Relaxed crystal structures

SrErAl3SiO3N4 (P63mc), relaxed in r2SCAN:
{"group": "P6_3mc", "cell": {"a": 6.046, "c": 10.035}, "sites": [["Sr", "2b", "1/3", "2/3", 0], ["Er", "2b", "1/3", "2/3", 0.3854], ["Al", "6c", 0.1655, 0.8345, 0.6873], ["Si", "2a", 0, 0, 0.4496], ["O", "6c", 0.4894, 0.5106, 0.7438], ["N", "2a", 0, 0, 0.2683], ["N", "6c", 0.1546, 0.8454, 0.5063]]}

Al5SiO2N5 (P63mc), relaxed in r2SCAN:
{"group": "P6_3mc", "cell": {"a": 3.086, "c": 30.615}, "sites": [["Al", "2a", 0, 0, 0], ["O", "2b", "1/3", "2/3", 0.0323], ["Al", "2b", "1/3", "2/3", 0.0922], ["N", "2a", 0, 0, 0.1095], ["Al", "2a", 0, 0, 0.1728], ["N", "2b", "1/3", "2/3", 0.1905], ["Al", "2b", "1/3", "2/3", 0.2539], ["N", "2a", 0, 0, 0.2706], ["N", "2b", "1/3", "2/3", 0.3352], ["Si", "2a", 0, 0, 0.3327], ["N", "2a", 0, 0, 0.398], ["Al", "2b", "1/3", "2/3", 0.4087], ["O", "2b", "1/3", "2/3", 0.4725]]}

Al5GeO2N5 (P63mc), relaxed in r2SCAN:
{"group": "P6_3mc", "cell": {"a": 3.113, "c": 31.295}, "sites": [["Al", "2a", 0, 0, 0], ["O", "2b", "1/3", "2/3", 0.0319], ["Al", "2b", "1/3", "2/3", 0.0902], ["N", "2a", 0, 0, 0.1072], ["Al", "2a", 0, 0, 0.1688], ["N", "2b", "1/3", "2/3", 0.1861], ["Al", "2b", "1/3", "2/3", 0.2478], ["N", "2a", 0, 0, 0.2647], ["N", "2b", "1/3", "2/3", 0.3346], ["Ge", "2a", 0, 0, 0.3299], ["N", "2a", 0, 0, 0.401], ["Al", "2b", "1/3", "2/3", 0.4115], ["O", "2b", "1/3", "2/3", 0.4739]]}

Li2Al4Te7 (C2), relaxed in r2SCAN:
{"group": "C2", "cell": {"a": 13.428, "b": 6.281, "c": 9.752, "beta": 100.05}, "sites": [["Al", "4c", 0.2143, 0.5, 0.1376], ["Al", "4c", 0.9348, 0.4932, 0.2824], ["Li", "4c", 0.1444, 0.0013, 0.4219], ["Te", "4c", 0.0721, 0.2586, 0.1998], ["Te", "4c", 0.2924, 0.7452, 0.3451], ["Te", "2b", 0, 0.7358, 0.5], ["Te", "4c", 0.8633, 0.7587, 0.0718]]}

Mg4Al2Te7 (C2), relaxed in r2SCAN:
{"group": "C2", "cell": {"a": 14.284, "b": 6.311, "c": 9.716, "beta": 96.31}, "sites": [["Al", "4c", 0.2163, 0.5, 0.1337], ["Mg", "4c", 0.9333, 0.5133, 0.2721], ["Mg", "4c", 0.1436, 0.0114, 0.4148], ["Te", "4c", 0.0778, 0.2641, 0.1932], ["Te", "4c", 0.2889, 0.7409, 0.3456], ["Te", "2b", 0, 0.7616, 0.5], ["Te", "4c", 0.8568, 0.7746, 0.0543]]}

Mg4Al2Te7 (Cc), relaxed in r2SCAN:
{"group": "Cc", "cell": {"a": 19.537, "b": 7.786, "c": 11.466, "beta": 92.73}, "sites": [["Al", "4a", 0.0714, 0.6628, 0.8571], ["Mg", "4a", 0.1371, 0.1625, 0.7157], ["Mg", "4a", 0.2142, 0.6725, 0.5826], ["Mg", "4a", 0.2909, 0.1552, 0.4276], ["Mg", "4a", 0.3677, 0.6785, 0.2908], ["Al", "4a", 0.4363, 0.1454, 0.1408], ["Te", "4a", 0.0991, 0.1742, 0.1674], ["Te", "4a", 0.178, 0.6645, 0.013], ["Te", "4a", 0.2497, 0.177, 0.8747], ["Te", "4a", 0.3344, 0.6677, 0.7282], ["Te", "4a", 0.4022, 0.1654, 0.5863], ["Te", "4a", 0.4751, 0.6651, 0.463], ["Te", "4a", 0.5309, 0.1564, 0.3149]]}

Mg2Be2Al2Te7 (C2), relaxed in r2SCAN:
{"group": "C2", "cell": {"a": 13.641, "b": 6.015, "c": 9.437, "beta": 96.69}, "sites": [["Al", "4c", 0.2151, 0.5, 0.1443], ["Mg", "4c", 0.9327, 0.5177, 0.288], ["Be", "4c", 0.1445, 0.0253, 0.4272], ["Te", "4c", 0.079, 0.236, 0.2173], ["Te", "4c", 0.2777, 0.7554, 0.371], ["Te", "2b", 0, 0.8214, 0.5], ["Te", "4c", 0.8626, 0.7779, 0.0551]]}

LiMg2Al3Te7 (C2), relaxed in r2SCAN:
{"group": "C2", "cell": {"a": 14.183, "b": 6.077, "c": 19.388, "beta": 95.79}, "sites": [["Mg", "2a", 0, 0, 0], ["Al", "4c", 0.2147, 0.5003, 0.0686], ["Al", "4c", 0.6462, 0.4972, 0.2077], ["Mg", "4c", 0.8635, 0.0069, 0.2775], ["Al", "4c", 0.0747, 0.5102, 0.3511], ["Li", "4c", 0.2876, 0.0005, 0.4289], ["Mg", "2b", 0, -0.01, 0.5], ["Te", "4c", 0.8541, 0.7341, 0.0406], ["Te", "4c", 0.0718, 0.269, 0.11], ["Te", "4c", 0.2896, 0.769, 0.1667], ["Te", "4c", 0.5086, 0.2352, 0.2388], ["Te", "4c", 0.713, 0.745, 0.315], ["Te", "4c", 0.9347, 0.2669, 0.3871], ["Te", "4c", 0.1459, 0.7333, 0.4569]]}

Mg4Al2Te7 (P21), relaxed in r2SCAN:
{"group": "P2_1", "cell": {"a": 11.818, "b": 7.265, "c": 11.872, "beta": 121.2}, "sites": [["Al", "2a", 0.0474, 0.0095, 0.813], ["Mg", "2a", 0.3404, -0.007, 0.6792], ["Mg", "2a", 0.6289, 0.002, 0.5332], ["Mg", "2a", 0.9018, -0.006, 0.3669], ["Mg", "2a", 0.183, 0.0041, 0.228], ["Al", "2a", 0.4644, 0, 0.0795], ["Te", "2a", 0.7601, 0.3628, 0.9631], ["Te", "2a", 0.0586, 0.3658, 0.8259], ["Te", "2a", 0.3493, 0.3827, 0.6826], ["Te", "2a", 0.6187, 0.3847, 0.5206], ["Te", "2a", 0.9104, 0.3828, 0.3743], ["Te", "2a", 0.1744, 0.3878, 0.2204], ["Te", "2a", 0.4583, 0.3662, 0.0763]]}

Mg4Al2Te7 (C2), relaxed in r2SCANh:
{"group": "C2", "cell": {"a": 14.264, "b": 6.296, "c": 9.703, "beta": 96.34}, "sites": [["Al", "4c", 0.2164, 0.5, 0.1336], ["Mg", "4c", 0.9334, 0.5129, 0.2721], ["Mg", "4c", 0.1436, 0.0109, 0.4146], ["Te", "4c", 0.078, 0.2643, 0.1932], ["Te", "4c", 0.2889, 0.7402, 0.3456], ["Te", "2b", 0, 0.7613, 0.5], ["Te", "4c", 0.8567, 0.7743, 0.0544]]}

CaMg3Al2Te7 (P1), relaxed in r2SCAN:
{"group": "P1", "cell": {"a": 7.934, "b": 6.496, "c": 9.761, "alpha": 90.75, "beta": 96.4, "gamma": 65.8}, "sites": [["Al", "1a", 0.4326, 0.2837, 0.13], ["Al", "1a", 0.5541, 0.7193, 0.8675], ["Mg", "1a", 0.8542, 0.5822, 0.2752], ["Mg", "1a", 0.1166, 0.4427, 0.7427], ["Ca", "1a", 0.2696, 0.8569, 0.4019], ["Mg", "1a", 0.6967, 0.1452, 0.5934], ["Te", "1a", 0.1438, 0.2216, 0.1794], ["Te", "1a", 0.8227, 0.3475, 0.8083], ["Te", "1a", 0.5955, 0.4145, 0.3456], ["Te", "1a", 0.4046, 0.0381, 0.6656], ["Te", "1a", 0.9735, 0.747, 0.5151], ["Te", "1a", 0.7021, 0.9103, 0.0576], ["Te", "1a", 0.2829, 0.632, 0.951]]}

BaMg7Al4Te14 (Cm), relaxed in r2SCANh:
{"group": "Cm", "cell": {"a": 14.588, "b": 12.999, "c": 10.735, "beta": 119.33}, "sites": [["Ba", "2a", -0.0446, 0, 0.0234], ["Mg", "4b", 0.5057, 0.1682, 0.7489], ["Mg", "4b", 0.7021, 0.1786, 0.541], ["Mg", "2a", 0.3945, 0, 0.3434], ["Mg", "2a", 0.5909, 0, 0.1403], ["Mg", "2a", 0.1858, 0, 0.5632], ["Al", "4b", 0.3084, 0.1671, 0.9563], ["Al", "4b", 0.9005, 0.1662, 0.3511], ["Te", "4b", 0.7187, 0.1646, 0.8128], ["Te", "4b", 0.9071, 0.1576, 0.5955], ["Te", "2a", 0.5998, 0, 0.4027], ["Te", "4b", 0.289, 0.1764, 0.1892], ["Te", "4b", 0.5002, 0.1856, 0.0044], ["Te", "2a", 0.1952, 0, 0.8325], ["Te", "4b", 0.0848, 0.1579, 0.369], ["Te", "2a", 0.8028, 0, 0.1951], ["Te", "2a", 0.3898, 0, 0.5975]]}

CsMg6Al5Te14 (P1), relaxed in r2SCANh:
{"group": "P1", "cell": {"a": 9.646, "b": 9.878, "c": 10.684, "alpha": 111.27, "beta": 110.41, "gamma": 84.06}, "sites": [["Cs", "1a", -0.0012, -0.0101, 0.0012], ["Al", "1a", 0.6717, 0.3249, 0.742], ["Mg", "1a", 0.5225, 0.8748, 0.5467], ["Mg", "1a", 0.3983, 0.398, 0.34], ["Al", "1a", 0.1372, 0.4674, 0.9573], ["Mg", "1a", 0.8777, 0.5191, 0.543], ["Al", "1a", 0.7403, 0.0703, 0.3474], ["Mg", "1a", 0.593, 0.6006, 0.1368], ["Al", "1a", 0.4764, 0.1366, 0.9502], ["Mg", "1a", 0.339, 0.6769, 0.7518], ["Mg", "1a", 0.1897, 0.1843, 0.5613], ["Al", "1a", 0.0662, 0.7401, 0.3537], ["Te", "1a", 0.8689, 0.5292, 0.8083], ["Te", "1a", 0.7457, 0.0698, 0.5962], ["Te", "1a", 0.6041, 0.6022, 0.3996], ["Te", "1a", 0.4705, 0.1185, 0.1899], ["Te", "1a", 0.3094, 0.6766, 0.0008], ["Te", "1a", 0.1969, 0.1939, 0.8304], ["Te", "1a", 0.064, 0.744, 0.5974], ["Te", "1a", 0.9344, 0.25, 0.3731], ["Te", "1a", 0.8077, 0.8098, 0.1957], ["Te", "1a", 0.6813, 0.3202, 0.9904], ["Te", "1a", 0.5573, 0.881, 0.8171], ["Te", "1a", 0.4055, 0.3916, 0.6031], ["Te", "1a", 0.2518, 0.9275, 0.3765], ["Te", "1a", 0.1124, 0.4695, 0.1967]]}

CsMg6Al5Te14 (P1), relaxed in r2SCAN:
{"group": "P1", "cell": {"a": 9.664, "b": 9.892, "c": 10.702, "alpha": 111.26, "beta": 110.43, "gamma": 84.09}, "sites": [["Cs", "1a", -0.0012, -0.0098, 0.0001], ["Al", "1a", 0.6715, 0.3251, 0.742], ["Mg", "1a", 0.5224, 0.875, 0.5469], ["Mg", "1a", 0.3987, 0.3981, 0.34], ["Al", "1a", 0.1375, 0.4674, 0.9572], ["Mg", "1a", 0.8777, 0.5191, 0.5432], ["Al", "1a", 0.7402, 0.0702, 0.3475], ["Mg", "1a", 0.5933, 0.6006, 0.1368], ["Al", "1a", 0.4761, 0.1366, 0.95], ["Mg", "1a", 0.339, 0.6767, 0.7516], ["Mg", "1a", 0.1894, 0.1841, 0.561], ["Al", "1a", 0.0664, 0.7401, 0.3538], ["Te", "1a", 0.8689, 0.5297, 0.8085], ["Te", "1a", 0.746, 0.0699, 0.5967], ["Te", "1a", 0.6043, 0.6025, 0.3998], ["Te", "1a", 0.47, 0.1182, 0.1898], ["Te", "1a", 0.3097, 0.6769, 0.001], ["Te", "1a", 0.1965, 0.1935, 0.83], ["Te", "1a", 0.0639, 0.7444, 0.5978], ["Te", "1a", 0.9341, 0.2502, 0.373], ["Te", "1a", 0.8079, 0.8098, 0.1955], ["Te", "1a", 0.6815, 0.3203, 0.9907], ["Te", "1a", 0.5575, 0.8809, 0.8172], ["Te", "1a", 0.4052, 0.3916, 0.6028], ["Te", "1a", 0.252, 0.9276, 0.3764], ["Te", "1a", 0.1126, 0.4693, 0.1967]]}

CsMg5ZnAl5Te14 (P1), relaxed in r2SCAN:
{"group": "P1", "cell": {"a": 9.655, "b": 9.799, "c": 10.654, "alpha": 110.99, "beta": 110.42, "gamma": 84.26}, "sites": [["Cs", "1a", -0.0032, -0.0114, -0.001], ["Al", "1a", 0.6694, 0.3278, 0.7428], ["Mg", "1a", 0.5208, 0.8727, 0.5485], ["Mg", "1a", 0.4006, 0.3996, 0.3422], ["Al", "1a", 0.1385, 0.4682, 0.9543], ["Mg", "1a", 0.8797, 0.5198, 0.5436], ["Al", "1a", 0.7401, 0.0695, 0.3481], ["Mg", "1a", 0.5928, 0.5987, 0.1326], ["Al", "1a", 0.4722, 0.131, 0.9485], ["Zn", "1a", 0.3348, 0.6755, 0.7508], ["Mg", "1a", 0.1916, 0.1868, 0.5605], ["Al", "1a", 0.0704, 0.7401, 0.3552], ["Te", "1a", 0.8689, 0.5325, 0.8091], ["Te", "1a", 0.7439, 0.0706, 0.5983], ["Te", "1a", 0.6069, 0.6035, 0.3982], ["Te", "1a", 0.4689, 0.1169, 0.1917], ["Te", "1a", 0.3112, 0.6783, -0.0076], ["Te", "1a", 0.194, 0.1917, 0.8275], ["Te", "1a", 0.0739, 0.7429, 0.6025], ["Te", "1a", 0.9341, 0.2502, 0.3718], ["Te", "1a", 0.8106, 0.809, 0.1971], ["Te", "1a", 0.6803, 0.315, 0.9897], ["Te", "1a", 0.5468, 0.8696, 0.8152], ["Te", "1a", 0.404, 0.4028, 0.6083], ["Te", "1a", 0.2544, 0.929, 0.3745], ["Te", "1a", 0.1153, 0.4691, 0.1953]]}

CsMg6Al5Te14 (P1), relaxed in r2SCAN:
{"group": "P1", "cell": {"a": 9.819, "b": 9.812, "c": 9.777, "alpha": 89.56, "beta": 84.45, "gamma": 72.6}, "sites": [["Cs", "1a", -0.003, 0.0048, 0.0006], ["Al", "1a", 0.5069, 0.3482, 0.9466], ["Al", "1a", 0.8193, 0.5537, 0.0224], ["Al", "1a", 0.5067, 0.95, 0.1598], ["Al", "1a", 0.8372, 0.7501, 0.41], ["Al", "1a", 0.1691, 0.9537, 0.478], ["Mg", "1a", 0.167, 0.3447, 0.2818], ["Mg", "1a", 0.4976, 0.5598, 0.3403], ["Mg", "1a", 0.4963, 0.1381, 0.5645], ["Mg", "1a", 0.8432, 0.3376, 0.6257], ["Mg", "1a", 0.1643, 0.5482, 0.6948], ["Mg", "1a", 0.494, 0.75, 0.7607], ["Te", "1a", 0.348, 0.189, 0.0581], ["Te", "1a", 0.6766, 0.3843, 0.1313], ["Te", "1a", -0.0071, 0.6109, 0.1924], ["Te", "1a", 0.3188, 0.818, 0.2521], ["Te", "1a", 0.679, -0.0004, 0.3298], ["Te", "1a", -0.0058, 0.1855, 0.3891], ["Te", "1a", 0.3367, 0.4, 0.47], ["Te", "1a", 0.6766, 0.6042, 0.533], ["Te", "1a", -0.0036, 0.8091, 0.5913], ["Te", "1a", 0.3018, 0.0022, 0.6821], ["Te", "1a", 0.6746, 0.1824, 0.7536], ["Te", "1a", -0.0026, 0.3949, 0.8303], ["Te", "1a", 0.3301, 0.5951, 0.8932], ["Te", "1a", 0.6751, 0.8099, 0.945]]}

CsMg6Al5Te14 (P1), relaxed in r2SCAN:
{"group": "P1", "cell": {"a": 9.987, "b": 9.606, "c": 9.779, "alpha": 90.78, "beta": 84.83, "gamma": 73.29}, "sites": [["Cs", "1a", 0.0025, -0.0046, 0.0007], ["Al", "1a", 0.5004, 0.3473, 0.9447], ["Al", "1a", 0.8238, 0.5493, 0.0224], ["Al", "1a", 0.5009, 0.9518, 0.1652], ["Mg", "1a", 0.8419, 0.7563, 0.4229], ["Al", "1a", 0.1767, 0.9503, 0.481], ["Mg", "1a", 0.1602, 0.3458, 0.2742], ["Mg", "1a", 0.5051, 0.5502, 0.3406], ["Al", "1a", 0.4901, 0.1469, 0.554], ["Mg", "1a", 0.8369, 0.3342, 0.6165], ["Mg", "1a", 0.1621, 0.5459, 0.7036], ["Mg", "1a", 0.5017, 0.7467, 0.7613], ["Te", "1a", 0.3443, 0.1853, 0.0545], ["Te", "1a", 0.6782, 0.3756, 0.1227], ["Te", "1a", -0.0053, 0.6097, 0.1869], ["Te", "1a", 0.3227, 0.8089, 0.2555], ["Te", "1a", 0.6606, 0.0189, 0.3389], ["Te", "1a", 0.0001, 0.176, 0.3862], ["Te", "1a", 0.3321, 0.3958, 0.4713], ["Te", "1a", 0.6717, 0.598, 0.536], ["Te", "1a", 0.0138, 0.8153, 0.6131], ["Te", "1a", 0.3213, 0.011, 0.6747], ["Te", "1a", 0.6573, 0.18, 0.738], ["Te", "1a", -0.0086, 0.3868, 0.8234], ["Te", "1a", 0.3319, 0.5978, 0.8948], ["Te", "1a", 0.6751, 0.8105, 0.9536]]}
